Relaxed point defects in Zr5Ge2Sb2 (Cmcm)

Each is one defect in a periodic cell, named by the atoms that it adds and removes. Nearby atoms may have rearranged, and its site needn't be the most stable one. Unless it was free, the lattice is the bulk crystal's, which may come from another functional.

One interstitial O atom (Ge12OSb12Zr30), relaxed in r2SCAN with the lattice free:
55
Lattice="0.0062 -8.5584 0.0199 7.4458 4.2738 0.025 14.9666 17.0657 17.6094" pbc="T T T"
Ge 0.031 0.003 0.017
Zr 5.098 -0.015 0.034
Zr 2.439 -4.288 0.055
Sb 4.551 -2.623 1.499
Zr 7.48 -1.954 1.508
Zr 1.95 -1.203 1.479
Ge 7.475 0.876 1.503
Sb 2.953 1.648 1.476
Zr 5.549 3.075 1.489
Ge 7.464 4.274 2.948
Zr 5.076 -0.004 2.95
Zr 9.861 -0.007 2.974
Zr 5.545 -3.08 4.415
Ge 7.455 -0.89 4.422
Zr 7.466 1.944 4.408
Sb 4.53 2.616 4.389
Sb 10.393 2.615 4.422
Zr 9.376 5.475 4.402
Zr 5.058 0.006 5.87
Zr 9.842 0.005 5.868
Ge 7.465 4.286 5.853
Ge 7.431 0.893 7.309
Zr 9.383 3.087 7.324
Sb 10.365 5.943 7.32
Zr 7.442 6.604 7.336
Zr 12.972 7.375 7.293
Sb 11.961 10.212 7.33
Zr 9.762 8.599 8.741
Ge 7.459 4.262 8.781
Zr 12.485 4.259 8.814
Sb 11.82 7.01 10.038
Sb 10.378 2.572 10.272
Zr 9.4 5.445 10.265
Zr 14.844 6.208 10.275
Zr 12.994 9.683 10.279
Ge 14.917 11.902 10.268
O 13.531 5.894 11.83
Ge 14.968 8.538 11.776
Zr 12.521 12.721 11.751
Zr 17.309 12.798 11.781
Sb 12.037 10.136 13.233
Sb 17.894 10.151 13.25
Zr 14.967 10.834 13.237
Zr 16.871 15.835 13.245
Zr 13.084 7.284 13.267
Ge 15.148 13.554 13.568
Ge 14.991 8.501 14.73
Zr 12.591 12.744 14.716
Zr 17.501 12.731 14.765
Ge 15.032 11.895 16.149
Zr 16.928 9.685 16.184
Sb 19.539 11.098 16.219
Zr 20.534 13.993 16.207
Zr 15.007 14.725 16.199
Sb 17.922 15.381 16.184
